Relaxed structures from a DFT study of the intrinsic stacking fault on (111) in a random diamond-cubic Si0.167Ge0.833 alloy

They can include metastable forms and reference structures, such as a clean host or a free molecule. Learned potentials proposed many of the starting structures, and made any amorphous part.

The alloy (Ge120Si24), relaxed in r2SCAN:
144
Lattice="11.953 -6.9011 0 0 13.8021 0 1.9922 1.1502 19.5564" pbc="T T T"
Si 7.98 -2.297 0.415
Si 11.941 -2.268 0.373
Ge 9.993 1.107 0.369
Ge 1.983 1.175 0.374
Ge 5.98 1.166 0.385
Ge 3.998 4.578 0.368
Ge 7.941 4.573 0.385
Ge 11.951 4.6 0.396
Ge 1.963 8.028 0.421
Ge 5.985 8.064 0.395
Ge 9.959 8.076 0.42
Ge 4.004 11.51 0.402
Ge 7.947 -2.321 2.838
Ge 11.94 -2.291 2.788
Ge 5.975 1.104 2.844
Ge 9.974 1.136 2.82
Ge 1.974 1.161 2.823
Ge 3.983 4.601 2.817
Ge 7.97 4.597 2.835
Ge 11.955 4.609 2.842
Si 2 8.059 2.832
Ge 6.014 8.07 2.846
Si 9.928 8.078 2.829
Ge 4.021 11.52 2.853
Ge 11.907 -4.603 3.624
Ge 3.98 2.294 3.649
Ge 11.979 2.285 3.64
Ge 1.984 5.779 3.622
Ge 5.976 5.754 3.644
Ge 9.956 5.802 3.639
Ge 3.974 9.194 3.634
Si 7.998 9.195 3.632
Si 5.987 -1.166 3.684
Ge 9.951 -1.158 3.68
Ge 7.974 2.285 3.65
Ge 2.006 12.66 3.651
Ge 11.908 -4.6 6.098
Si 5.989 -1.152 6.081
Si 9.949 -1.12 6.114
Ge 3.985 2.284 6.109
Ge 7.998 2.263 6.12
Ge 11.921 2.277 6.108
Ge 1.973 5.742 6.097
Ge 5.975 5.741 6.108
Ge 9.96 5.8 6.117
Ge 3.989 9.208 6.103
Ge 8.013 9.206 6.067
Ge 2.005 12.653 6.118
Ge 7.972 -2.266 6.892
Ge 11.902 -2.285 6.922
Ge 5.979 1.108 6.945
Si 9.964 1.112 6.9
Ge 1.969 1.164 6.939
Ge 3.976 4.587 6.934
Ge 7.98 4.589 6.924
Ge 11.95 4.599 6.923
Ge 1.989 8.05 6.925
Ge 6.003 8.059 6.91
Si 9.96 8.07 6.929
Ge 4.031 11.522 6.943
Ge 9.943 1.139 9.328
Ge 7.944 -2.287 9.374
Ge 11.945 -2.336 9.399
Ge 1.999 1.18 9.413
Si 5.929 1.15 9.379
Ge 3.987 4.55 9.404
Ge 7.965 4.593 9.388
Ge 11.972 4.602 9.389
Ge 2 8.05 9.384
Ge 5.989 8.064 9.378
Ge 9.998 8.08 9.363
Si 4.001 11.518 9.375
Si 11.966 -4.605 10.22
Ge 9.95 -1.151 10.196
Ge 5.938 -1.118 10.194
Si 4.003 2.27 10.195
Ge 7.919 2.265 10.175
Ge 11.938 2.288 10.192
Ge 1.996 5.737 10.2
Ge 5.966 5.754 10.199
Ge 9.968 5.76 10.187
Ge 3.992 9.243 10.184
Ge 7.985 9.21 10.227
Ge 2.039 12.648 10.19
Si 11.941 -4.596 12.588
Ge 9.92 -1.143 12.646
Ge 3.977 2.257 12.616
Ge 7.958 2.26 12.635
Ge 11.95 2.297 12.642
Ge 1.984 5.739 12.642
Ge 5.974 5.755 12.645
Ge 9.964 5.766 12.632
Ge 4.004 9.203 12.638
Si 7.984 9.208 12.637
Ge 2.039 12.672 12.648
Ge 5.972 -1.118 12.658
Ge 9.969 -3.478 13.419
Si 7.955 -0.005 13.441
Ge 1.955 3.419 13.426
Ge 5.963 3.441 13.45
Ge 9.945 3.449 13.444
Ge 7.967 6.937 13.443
Ge 11.968 6.94 13.413
Ge 6.021 10.351 13.434
Si 3.995 0 13.481
Ge 11.938 -0.012 13.463
Ge 3.974 6.896 13.491
Ge 2.002 10.353 13.453
Ge 7.953 0.003 15.842
Ge 10.006 -3.436 15.881
Si 3.977 0.009 15.851
Ge 11.968 -0.038 15.914
Ge 9.948 3.44 15.895
Ge 1.987 3.483 15.893
Ge 5.924 3.474 15.903
Si 3.981 6.873 15.904
Ge 7.965 6.906 15.898
Ge 11.969 6.911 15.865
Ge 2.006 10.329 15.9
Ge 5.984 10.347 15.883
Ge 7.989 -2.297 16.691
Si 11.962 -2.304 16.713
Ge 5.936 1.142 16.668
Ge 9.958 1.126 16.7
Ge 2.024 1.154 16.682
Si 3.96 4.639 16.679
Ge 7.952 4.595 16.735
Ge 11.957 4.598 16.685
Ge 2.031 8.015 16.74
Ge 5.94 8.034 16.698
Ge 9.974 8.059 16.701
Ge 3.993 11.543 16.679
Ge 8.017 -2.273 19.144
Ge 11.952 -2.256 19.133
Ge 1.987 1.155 19.135
Ge 5.971 1.159 19.119
Ge 3.943 4.639 19.096
Si 7.964 4.592 19.143
Ge 11.952 4.582 19.133
Ge 9.97 8.047 19.145
Ge 5.974 8.053 19.148
Ge 3.995 11.497 19.138
Ge 9.96 1.113 19.15
Si 2.006 8.016 19.153

The alloy (Ge120Si24), relaxed in r2SCAN:
144
Lattice="11.953 -6.9011 0 0 13.8021 0 -1.9922 1.1502 19.556" pbc="T T T"
Ge 9.956 -5.726 0.428
Ge 4.001 -2.293 0.409
Si 7.975 -2.297 0.411
Ge 9.991 1.108 0.377
Ge 1.984 1.174 0.374
Ge 5.976 1.166 0.381
Si -0.013 4.633 0.37
Ge 3.999 4.578 0.375
Ge 7.937 4.575 0.385
Ge 1.964 8.029 0.421
Ge 5.981 8.063 0.382
Ge -0.002 11.502 0.39
Si 9.925 -5.725 2.841
Ge 7.943 -2.323 2.831
Ge 5.972 1.105 2.837
Ge 9.976 1.136 2.832
Ge 1.977 1.16 2.822
Ge -0.012 4.609 2.782
Ge 3.986 4.602 2.829
Ge 7.968 4.6 2.836
Si 2.003 8.06 2.831
Ge 6.011 8.068 2.828
Ge 0.004 11.51 2.833
Ge 4.019 -2.284 2.863
Si 7.984 -4.608 3.627
Ge -0.041 2.298 3.621
Ge 7.968 2.287 3.644
Ge 1.982 5.781 3.62
Ge 9.96 5.794 3.637
Ge 0.034 9.192 3.641
Ge 3.982 9.188 3.639
Si 5.99 -1.163 3.682
Ge 9.949 -1.167 3.674
Ge 2 -1.14 3.654
Ge 3.98 2.292 3.66
Ge 5.979 5.764 3.655
Si 9.947 -1.165 6.104
Ge 2 -1.147 6.122
Si 5.991 -1.119 6.079
Ge -0.013 2.306 6.091
Ge 4.011 2.275 6.127
Ge 7.937 2.267 6.11
Ge 1.978 5.746 6.094
Ge 5.977 5.792 6.125
Ge 9.961 5.753 6.111
Ge 0.006 9.191 6.108
Ge 4.025 9.194 6.111
Ge 7.94 9.204 6.06
Ge 9.94 -5.736 6.935
Ge 4.035 -2.278 6.909
Ge 7.957 -2.274 6.896
Si 5.976 1.108 6.895
Ge 9.956 1.107 6.902
Ge -0.039 4.611 6.919
Ge 3.986 4.599 6.924
Ge 7.964 4.589 6.927
Ge 2.015 8.052 6.933
Si 5.995 8.069 6.919
Ge 1.982 1.161 6.965
Ge 0.004 11.496 6.963
Ge 5.956 1.136 9.324
Ge 9.969 -5.719 9.41
Ge 3.972 -2.286 9.384
Ge 7.965 -2.336 9.381
Ge 9.969 1.142 9.369
Si 1.94 1.163 9.392
Ge -0.001 4.553 9.394
Ge 3.977 4.596 9.389
Ge 7.989 4.6 9.392
Ge 2.002 8.06 9.394
Ge 6.023 8.079 9.356
Si 0.005 11.513 9.389
Si 7.984 -4.602 10.215
Ge 5.975 -1.151 10.198
Ge 9.963 -1.165 10.198
Ge 1.953 -1.117 10.184
Si 0.014 2.277 10.199
Ge 3.936 2.268 10.178
Ge 7.954 2.284 10.184
Ge 1.977 5.75 10.205
Ge 5.984 5.76 10.184
Ge 10.003 5.75 10.197
Ge 0.002 9.238 10.19
Ge 4.006 9.207 10.226
Si 7.96 -4.593 12.586
Ge 9.953 -1.162 12.641
Ge 5.943 -1.143 12.647
Ge -0.009 2.26 12.619
Ge 3.978 2.261 12.636
Ge 7.97 2.295 12.637
Ge 1.988 5.751 12.649
Ge 5.982 5.767 12.629
Ge 0.018 9.2 12.642
Si 4.005 9.205 12.636
Ge 1.989 -1.117 12.651
Ge 10.007 5.774 12.653
Ge 9.925 -3.479 13.43
Si 3.976 -0.006 13.436
Ge 5.967 3.45 13.443
Ge 3.985 6.935 13.442
Ge 7.985 6.943 13.413
Ge 2.039 10.35 13.427
Ge 5.989 10.325 13.419
Si 0.014 0.002 13.479
Ge 7.96 -0.011 13.467
Ge 1.982 3.438 13.453
Ge 9.972 3.453 13.454
Ge -0.009 6.894 13.494
Si -0.007 0.01 15.85
Ge 3.97 0.004 15.838
Ge 6.023 -3.436 15.881
Ge 9.958 -3.416 15.896
Ge 7.986 -0.037 15.918
Ge 5.966 3.441 15.893
Ge 9.975 3.429 15.902
Ge 1.941 3.472 15.905
Si -0.005 6.872 15.905
Ge 3.981 6.906 15.896
Ge 7.984 6.913 15.865
Ge 2 10.347 15.878
Ge 9.991 -5.745 16.683
Ge 4.003 -2.296 16.687
Si 7.977 -2.304 16.715
Ge 1.951 1.14 16.667
Ge 5.973 1.127 16.7
Ge 9.998 1.116 16.744
Si -0.024 4.639 16.682
Ge 3.967 4.595 16.734
Ge 7.971 4.599 16.688
Ge 1.953 8.033 16.694
Ge 5.989 8.06 16.7
Ge 0.009 11.543 16.676
Ge 9.952 -5.744 19.137
Ge 4.026 -2.272 19.14
Ge 7.964 -2.257 19.134
Ge 1.984 1.156 19.117
Ge -0.042 4.639 19.099
Si 3.977 4.592 19.141
Ge 7.963 4.582 19.136
Ge 1.985 8.05 19.144
Ge 5.983 8.048 19.143
Ge 0.009 11.497 19.136
Ge 5.973 1.115 19.151
Si 9.973 1.117 19.157

The alloy (Ge120Si24), relaxed in r2SCAN:
144
Lattice="11.953 -6.9011 0 0 13.8021 0 0 -2.3004 19.5556" pbc="T T T"
Ge 9.956 -5.728 0.43
Ge 4.004 -2.296 0.403
Si 7.977 -2.3 0.406
Si 11.941 -2.269 0.375
Ge 9.992 1.107 0.38
Ge 1.983 1.172 0.373
Ge 5.98 1.164 0.391
Ge 3.999 4.578 0.373
Ge 7.939 4.572 0.371
Ge 11.95 4.597 0.391
Ge 1.964 8.028 0.417
Ge 5.981 8.062 0.397
Si 9.925 -5.726 2.842
Ge 7.944 -2.325 2.823
Ge 11.941 -2.291 2.791
Ge 9.976 1.138 2.835
Ge 1.975 1.16 2.82
Ge 3.986 4.605 2.825
Ge 7.969 4.597 2.815
Si 2.002 8.062 2.826
Ge 0.002 11.506 2.835
Ge 4.021 -2.286 2.854
Ge 5.977 1.103 2.852
Ge 6.01 8.069 2.85
Si 7.989 -4.602 3.636
Ge 11.91 -4.605 3.627
Ge 2.003 -1.145 3.641
Ge 1.985 5.787 3.622
Ge 9.952 5.79 3.63
Ge 0.036 9.187 3.647
Ge 3.971 9.192 3.643
Si 5.991 -1.173 3.682
Ge 9.943 -1.165 3.673
Ge 3.979 2.295 3.652
Ge 7.975 2.297 3.653
Ge 5.987 5.752 3.651
Ge 7.972 -4.551 6.071
Ge 11.936 -4.6 6.099
Ge 2.002 -1.154 6.104
Si 6.015 -1.167 6.081
Si 9.917 -1.164 6.104
Ge 3.988 2.284 6.114
Ge 7.974 2.324 6.124
Ge 6.014 5.735 6.119
Ge 9.926 5.742 6.103
Ge 1.98 5.757 6.097
Ge 0.004 9.187 6.117
Ge 3.983 9.205 6.115
Ge 9.94 -5.75 6.932
Ge 4.03 -2.277 6.941
Si 7.966 -2.267 6.874
Ge 11.904 -2.282 6.901
Ge 1.983 1.148 6.934
Ge 5.989 1.107 6.904
Ge 9.958 1.111 6.913
Ge 3.991 4.599 6.924
Si 7.977 4.599 6.933
Ge 11.944 4.603 6.934
Ge 5.993 8.059 6.919
Ge 1.999 8.051 6.975
Ge 7.947 -2.299 9.311
Ge 9.955 -5.786 9.404
Si 3.948 -2.286 9.376
Ge 11.951 -2.298 9.369
Ge 1.993 1.102 9.403
Ge 5.972 1.135 9.375
Ge 9.982 1.145 9.383
Ge 3.988 4.611 9.388
Ge 8.011 4.624 9.365
Si 2 8.063 9.397
Ge 5.959 8.065 9.389
Ge 0.013 11.53 9.41
Ge 7.962 -4.591 10.191
Si 2.015 -1.178 10.192
Ge 5.932 -1.182 10.185
Ge 9.942 -1.163 10.193
Ge 0.003 2.291 10.197
Ge 3.976 2.299 10.197
Ge 7.976 2.303 10.18
Si 9.978 5.744 10.22
Ge 1.991 5.787 10.192
Ge 5.993 5.755 10.228
Ge 0.041 9.198 10.198
Ge 3.946 9.24 10.186
Ge 7.932 -4.586 12.642
Ge 11.947 -4.607 12.64
Ge 1.987 -1.192 12.614
Ge 5.97 -1.188 12.642
Ge 9.958 -1.153 12.643
Ge 3.984 2.302 12.644
Ge 7.972 2.314 12.626
Ge 2.008 5.75 12.643
Si 5.993 5.756 12.636
Si 9.952 5.757 12.588
Ge 0.043 9.224 12.653
Ge 3.98 9.24 12.653
Ge 11.919 -6.928 13.424
Si 5.966 -3.453 13.441
Ge 7.956 0.003 13.448
Ge 5.978 3.487 13.442
Ge 9.973 3.493 13.414
Ge 4.028 6.904 13.426
Ge 7.979 6.879 13.412
Ge 9.95 -3.459 13.467
Ge 3.972 -0.009 13.451
Ge 1.985 3.446 13.494
Ge 0.009 6.905 13.454
Si 2.003 10.356 13.481
Ge 5.962 -3.446 15.843
Ge 11.951 -6.866 15.892
Ge 9.977 -3.488 15.918
Ge 3.932 0.023 15.904
Ge 7.957 -0.009 15.896
Si 1.989 3.422 15.906
Ge 5.974 3.455 15.896
Ge 9.974 3.462 15.866
Ge 0.014 6.879 15.901
Ge 3.991 6.898 15.877
Ge 8.015 6.919 15.876
Si 1.985 10.362 15.851
Si 9.971 -5.756 16.713
Ge 3.945 -2.31 16.669
Ge 7.967 -2.324 16.702
Ge 5.958 1.142 16.734
Ge 9.965 1.146 16.685
Si 1.969 1.188 16.682
Ge 0.038 4.564 16.743
Ge 3.948 4.583 16.694
Ge 7.98 4.611 16.699
Ge 2 8.091 16.676
Ge 5.995 8.052 16.687
Ge 0.03 11.506 16.682
Ge 6.021 -5.729 19.14
Ge 9.96 -5.711 19.133
Ge 3.979 -2.295 19.121
Si 5.968 1.137 19.141
Ge 9.958 1.127 19.131
Ge 1.951 1.186 19.099
Ge 3.981 4.599 19.145
Ge 7.975 4.597 19.143
Ge 11.945 4.604 19.136
Ge 2.002 8.044 19.134
Ge 7.967 -2.339 19.153
Si 0.012 4.564 19.157

The alloy (Ge120Si24), relaxed in r2SCAN:
144
Lattice="11.953 -6.9011 0 0 13.8021 0 -1.9922 1.1502 19.5562" pbc="T T T"
Ge 9.957 -5.728 0.425
Ge 4.003 -2.291 0.411
Si 7.975 -2.299 0.42
Ge 9.994 1.106 0.384
Ge 1.984 1.172 0.381
Ge 5.977 1.165 0.389
Si -0.014 4.636 0.375
Ge 4.001 4.578 0.38
Ge 7.938 4.572 0.385
Ge 1.962 8.029 0.419
Ge 5.979 8.063 0.399
Ge -0.004 11.504 0.401
Si 9.924 -5.724 2.835
Ge 7.942 -2.324 2.84
Ge 5.974 1.104 2.848
Ge 9.977 1.134 2.839
Ge 1.975 1.16 2.83
Ge -0.016 4.614 2.788
Ge 3.986 4.603 2.833
Ge 7.966 4.597 2.834
Si 1.998 8.06 2.828
Ge 6.005 8.071 2.85
Ge -0.002 11.513 2.846
Ge 4.02 -2.282 2.863
Si 7.989 -4.61 3.632
Ge -0.046 2.302 3.616
Ge 7.974 2.286 3.647
Ge 1.983 5.781 3.619
Ge 9.949 5.799 3.638
Ge 0.035 9.192 3.644
Ge 3.967 9.195 3.639
Si 5.991 -1.166 3.687
Ge 9.943 -1.167 3.682
Ge 2.003 -1.145 3.655
Ge 3.981 2.293 3.657
Ge 5.983 5.76 3.658
Ge 7.976 9.178 6.046
Si 9.92 -1.152 6.097
Ge 2.007 -1.146 6.105
Si 6.021 -1.143 6.066
Ge 7.974 2.244 6.095
Ge -0.016 2.321 6.065
Ge 3.99 2.291 6.101
Ge 1.978 5.755 6.074
Ge 6.012 5.769 6.109
Ge 9.924 5.777 6.095
Ge 0.005 9.202 6.094
Ge 3.984 9.217 6.092
Ge 5.997 -3.423 6.877
Ge 9.944 -3.427 6.904
Ge -0.005 0.018 6.901
Ge 4.041 -0.025 6.921
Si 7.969 -0.044 6.866
Ge 1.984 3.446 6.904
Ge 5.992 3.444 6.903
Ge 9.952 3.453 6.894
Ge -0.051 6.882 6.885
Ge 3.983 6.908 6.907
Si 7.969 6.927 6.908
Ge 1.993 10.353 6.959
Ge 7.963 -0.012 9.301
Ge -0.007 6.901 9.35
Ge 7.97 6.949 9.342
Ge 6.003 -3.458 9.362
Ge 9.955 -3.49 9.385
Ge 0.018 0.032 9.366
Si 3.994 -0.021 9.351
Ge 1.95 3.416 9.377
Ge 5.968 3.441 9.365
Ge 9.977 3.467 9.361
Ge 3.966 6.907 9.371
Si 2.008 10.365 9.387
Si 7.967 -4.594 10.199
Ge 2.024 -1.151 10.169
Ge 9.952 -1.159 10.176
Ge 5.958 -1.135 10.166
Ge 3.97 2.247 10.17
Si -0.015 2.288 10.191
Ge 7.98 2.291 10.167
Ge 1.977 5.735 10.184
Ge 5.978 5.761 10.17
Ge 9.972 5.779 10.182
Ge 0.04 9.219 10.174
Ge 3.971 9.222 10.206
Ge 9.948 -1.159 12.639
Ge 5.943 -1.143 12.639
Ge -0.018 2.264 12.625
Ge 3.977 2.259 12.645
Ge 7.975 2.294 12.638
Ge 1.984 5.752 12.648
Ge 5.981 5.764 12.634
Ge 0.025 9.197 12.645
Si 3.996 9.208 12.637
Si 7.956 9.206 12.591
Ge 2 -1.119 12.653
Ge 9.997 5.779 12.654
Ge 9.917 -3.476 13.44
Si 3.98 -0.007 13.448
Ge 5.969 3.448 13.45
Ge 3.982 6.936 13.444
Ge 7.978 6.944 13.429
Ge 5.983 10.325 13.421
Ge 2.038 10.351 13.445
Si 0.014 0 13.472
Ge 7.955 -0.01 13.47
Ge 1.977 3.439 13.457
Ge 9.975 3.456 13.453
Ge -0.013 6.893 13.5
Si -0.004 0.008 15.845
Ge 3.973 0.002 15.848
Ge 6.022 -3.435 15.884
Ge 9.955 -3.414 15.905
Ge 7.984 -0.038 15.921
Ge 5.969 3.439 15.9
Ge 9.979 3.43 15.902
Ge 1.94 3.472 15.909
Si -0.004 6.869 15.911
Ge 3.981 6.905 15.899
Ge 7.983 6.913 15.878
Ge 2 10.347 15.893
Ge 9.996 -5.748 16.684
Ge 4.005 -2.298 16.697
Si 7.976 -2.304 16.72
Ge 1.954 1.138 16.67
Ge 5.976 1.125 16.71
Ge 9.999 1.115 16.743
Si -0.023 4.637 16.69
Ge 3.969 4.592 16.736
Ge 7.976 4.596 16.692
Ge 1.956 8.031 16.7
Ge 5.987 8.06 16.707
Ge 0.01 11.544 16.684
Ge 9.956 -5.746 19.137
Ge 4.029 -2.275 19.149
Ge 7.965 -2.257 19.14
Ge 1.986 1.157 19.121
Ge -0.04 4.637 19.108
Si 3.978 4.589 19.144
Ge 7.967 4.579 19.14
Ge 1.988 8.049 19.15
Ge 0.009 11.499 19.143
Ge 5.976 1.112 19.161
Si 9.973 1.116 19.155
Ge 5.981 8.047 19.15

The alloy (Ge120Si24), relaxed in r2SCAN:
144
Lattice="11.953 -6.9011 0 0 13.8021 0 0 -2.3004 19.556" pbc="T T T"
Ge 9.957 -5.727 0.424
Ge 4.004 -2.292 0.413
Si 7.976 -2.301 0.422
Si 11.94 -2.268 0.379
Ge 9.994 1.107 0.381
Ge 1.984 1.172 0.38
Ge 5.979 1.165 0.389
Ge 4 4.578 0.383
Ge 7.938 4.571 0.387
Ge 11.951 4.601 0.4
Ge 1.961 8.028 0.415
Ge 5.98 8.063 0.396
Si 9.925 -5.727 2.834
Ge 7.943 -2.328 2.845
Ge 11.939 -2.292 2.795
Ge 5.978 1.102 2.846
Ge 9.977 1.135 2.835
Ge 1.978 1.158 2.828
Ge 3.987 4.6 2.837
Ge 7.968 4.594 2.835
Si 1.996 8.059 2.824
Ge 6.006 8.067 2.847
Ge 0.002 11.509 2.845
Ge 4.02 -2.285 2.865
Si 7.989 -4.616 3.635
Ge 11.909 -4.606 3.622
Ge 1.984 5.784 3.619
Ge 9.952 5.797 3.632
Ge 0.033 9.191 3.645
Ge 3.965 9.19 3.635
Si 5.989 -1.164 3.687
Ge 9.945 -1.163 3.679
Ge 2.003 -1.144 3.652
Ge 3.985 2.289 3.657
Ge 7.976 2.286 3.652
Ge 5.984 5.758 3.656
Ge 7.975 -4.631 6.051
Ge 11.938 -4.588 6.076
Ge 2.003 -1.144 6.1
Si 6.015 -1.138 6.065
Si 9.921 -1.142 6.091
Ge 7.975 2.246 6.104
Ge 3.995 2.286 6.102
Ge 1.982 5.762 6.074
Ge 6.014 5.767 6.107
Ge 9.927 5.773 6.088
Ge 0.002 9.203 6.097
Ge 3.98 9.213 6.086
Ge 11.944 -6.897 6.919
Ge 5.99 -3.419 6.856
Ge 9.943 -3.418 6.882
Ge 4.032 -0.029 6.936
Si 7.965 -0.044 6.867
Ge 11.904 -0.017 6.894
Ge 5.991 3.447 6.909
Ge 1.992 3.45 6.886
Ge 9.953 3.457 6.907
Ge 3.991 6.907 6.914
Si 7.975 6.912 6.911
Ge 1.991 10.357 6.95
Ge 5.964 -3.442 9.33
Ge 7.952 -0.008 9.303
Ge 1.99 3.436 9.348
Ge 8.007 6.886 9.345
Ge 9.96 -3.45 9.351
Ge 0.014 -0.047 9.394
Si 3.951 -0.04 9.374
Ge 5.966 3.44 9.372
Ge 9.976 3.494 9.38
Ge 0.001 6.918 9.364
Ge 3.985 6.913 9.382
Si 2 10.395 9.375
Ge 7.958 -4.599 10.17
Si 2.016 -1.176 10.167
Ge 5.942 -1.138 10.17
Ge 9.951 -1.142 10.18
Ge 3.971 2.243 10.166
Ge 0 2.283 10.176
Ge 7.981 2.296 10.161
Ge 1.992 5.738 10.187
Ge 5.99 5.753 10.216
Si 9.973 5.76 10.202
Ge 0.046 9.244 10.179
Ge 3.951 9.239 10.179
Ge 7.93 -4.597 12.64
Ge 11.944 -4.61 12.638
Ge 1.984 -1.189 12.612
Ge 5.97 -1.18 12.644
Ge 9.958 -1.146 12.647
Ge 3.977 2.294 12.636
Ge 7.974 2.303 12.627
Si 5.994 5.754 12.643
Si 9.949 5.759 12.592
Ge 2.009 5.743 12.653
Ge 0.046 9.23 12.653
Ge 3.983 9.238 12.659
Ge 11.916 -6.928 13.433
Si 5.969 -3.452 13.439
Ge 5.975 3.479 13.438
Ge 9.971 3.492 13.419
Ge 4.029 6.9 13.438
Ge 7.977 6.873 13.428
Ge 9.946 -3.459 13.463
Ge 3.97 -0.011 13.462
Ge 7.956 0 13.466
Ge 1.983 3.437 13.5
Ge 0.012 6.908 13.46
Si 2.006 10.357 13.483
Ge 5.963 -3.443 15.842
Ge 11.95 -6.865 15.901
Ge 9.975 -3.487 15.915
Ge 3.931 0.023 15.914
Ge 7.958 -0.009 15.912
Si 1.99 3.418 15.911
Ge 5.972 3.453 15.894
Ge 9.974 3.463 15.871
Ge 0.015 6.884 15.907
Ge 3.991 6.898 15.888
Ge 8.014 6.918 15.888
Si 1.986 10.364 15.853
Si 9.969 -5.752 16.718
Ge 3.945 -2.309 16.673
Ge 7.967 -2.325 16.71
Ge 5.957 1.146 16.74
Si 1.968 1.189 16.692
Ge 9.966 1.151 16.695
Ge 0.037 4.566 16.741
Ge 3.948 4.582 16.698
Ge 7.977 4.61 16.704
Ge 2.001 8.097 16.683
Ge 5.995 8.058 16.693
Ge 0.031 11.508 16.685
Ge 6.02 -5.723 19.147
Ge 9.958 -5.706 19.138
Ge 3.979 -2.293 19.123
Si 5.969 1.14 19.147
Ge 9.959 1.131 19.141
Ge 1.951 1.188 19.109
Ge 3.98 4.599 19.149
Ge 7.972 4.596 19.148
Ge 11.947 4.607 19.138
Ge 2.002 8.05 19.142
Ge 7.968 -2.339 19.161
Si 0.011 4.565 19.154

The alloy (Ge120Si24), relaxed in r2SCAN:
144
Lattice="11.953 -6.9011 0 0 13.8021 0 1.9922 1.1502 19.5562" pbc="T T T"
Si 7.976 -2.3 0.419
Si 11.94 -2.267 0.373
Ge 9.994 1.106 0.383
Ge 1.984 1.173 0.379
Ge 5.978 1.165 0.387
Ge 4.001 4.579 0.377
Ge 7.939 4.572 0.385
Ge 11.951 4.602 0.404
Ge 1.963 8.027 0.421
Ge 5.981 8.062 0.4
Ge 9.957 8.076 0.427
Ge 4.004 11.513 0.413
Ge 7.945 -2.324 2.841
Ge 11.94 -2.289 2.787
Ge 5.976 1.104 2.844
Ge 9.978 1.135 2.838
Ge 1.978 1.16 2.827
Ge 3.989 4.603 2.829
Ge 7.971 4.597 2.834
Ge 11.957 4.612 2.849
Si 2 8.058 2.83
Si 9.928 8.079 2.837
Ge 6.009 8.069 2.851
Ge 4.022 11.522 2.866
Ge 11.911 -4.6 3.618
Ge 7.973 2.286 3.648
Ge 11.988 2.29 3.643
Ge 1.984 5.778 3.62
Ge 9.953 5.8 3.639
Ge 3.969 9.194 3.637
Si 7.991 9.193 3.636
Si 5.992 -1.163 3.686
Ge 9.946 -1.166 3.681
Ge 3.983 2.294 3.651
Ge 5.984 5.756 3.654
Ge 2.005 12.661 3.66
Ge 11.942 -4.58 6.069
Si 6.019 -1.138 6.064
Si 9.922 -1.149 6.095
Ge 7.969 2.243 6.097
Ge 3.992 2.291 6.094
Ge 11.956 2.299 6.092
Ge 1.977 5.751 6.076
Ge 6.01 5.761 6.104
Ge 9.926 5.777 6.097
Ge 3.983 9.218 6.089
Ge 7.977 9.181 6.053
Ge 2.007 12.662 6.111
Ge 9.951 -3.424 6.901
Ge 4.043 -0.018 6.927
Si 7.968 -0.045 6.865
Ge 11.903 -0.02 6.89
Ge 1.992 3.441 6.912
Ge 5.986 3.44 6.916
Ge 9.949 3.449 6.891
Ge 3.985 6.905 6.896
Si 7.965 6.921 6.898
Ge 11.947 6.922 6.914
Ge 5.995 10.387 6.872
Ge 1.99 10.355 6.952
Ge 7.959 -0.014 9.299
Ge 7.959 6.909 9.325
Ge 9.996 -3.469 9.378
Si 3.995 0.02 9.361
Ge 11.954 0 9.358
Ge 1.994 3.398 9.39
Ge 5.931 3.416 9.384
Ge 9.967 3.455 9.356
Ge 3.97 6.903 9.355
Ge 11.972 6.937 9.386
Si 2.001 10.372 9.376
Ge 5.973 10.372 9.354
Si 11.963 -4.601 10.21
Ge 5.949 -1.115 10.18
Ge 9.952 -1.147 10.18
Si 3.97 2.244 10.177
Ge 7.966 2.285 10.17
Ge 11.99 2.323 10.172
Ge 1.992 5.728 10.179
Ge 5.965 5.745 10.175
Ge 9.963 5.766 10.168
Ge 3.96 9.218 10.168
Ge 7.97 9.207 10.21
Ge 2.04 12.656 10.164
Si 11.942 -4.594 12.597
Ge 9.92 -1.144 12.647
Ge 3.968 2.253 12.617
Ge 7.965 2.259 12.644
Ge 11.962 2.305 12.642
Ge 1.984 5.739 12.641
Ge 5.974 5.754 12.641
Ge 9.959 5.764 12.632
Ge 4.001 9.199 12.64
Si 7.979 9.203 12.639
Ge 2.039 12.677 12.644
Ge 5.978 -1.115 12.66
Ge 9.965 -3.48 13.425
Si 7.96 -0.005 13.449
Ge 1.954 3.422 13.44
Ge 5.961 3.438 13.447
Ge 11.966 6.94 13.419
Ge 6.019 10.351 13.437
Si 3.996 -0.001 13.484
Ge 11.94 -0.008 13.463
Ge 9.952 3.451 13.453
Ge 3.975 6.894 13.496
Ge 7.966 6.935 13.45
Ge 2.008 10.36 13.464
Ge 7.953 0.003 15.85
Ge 10.003 -3.436 15.886
Si 3.976 0.007 15.854
Ge 11.967 -0.037 15.916
Ge 9.952 3.44 15.903
Ge 1.988 3.485 15.904
Ge 5.922 3.472 15.903
Si 3.98 6.871 15.909
Ge 7.963 6.905 15.903
Ge 11.967 6.91 15.871
Ge 2.009 10.333 15.909
Ge 5.98 10.347 15.887
Ge 7.984 -2.299 16.696
Si 11.958 -2.304 16.716
Ge 5.933 1.14 16.67
Ge 9.958 1.124 16.708
Ge 2.021 1.153 16.686
Si 3.96 4.638 16.687
Ge 7.949 4.591 16.736
Ge 11.957 4.597 16.696
Ge 2.028 8.016 16.742
Ge 5.937 8.032 16.7
Ge 9.971 8.058 16.706
Ge 3.992 11.544 16.689
Ge 8.011 -2.275 19.15
Ge 11.948 -2.257 19.136
Ge 1.985 1.155 19.139
Ge 5.969 1.158 19.12
Ge 3.944 4.637 19.105
Si 7.961 4.589 19.143
Ge 11.951 4.579 19.142
Ge 9.966 8.046 19.15
Ge 3.994 11.498 19.148
Ge 9.959 1.112 19.16
Si 2.003 8.016 19.156
Ge 5.972 8.05 19.15
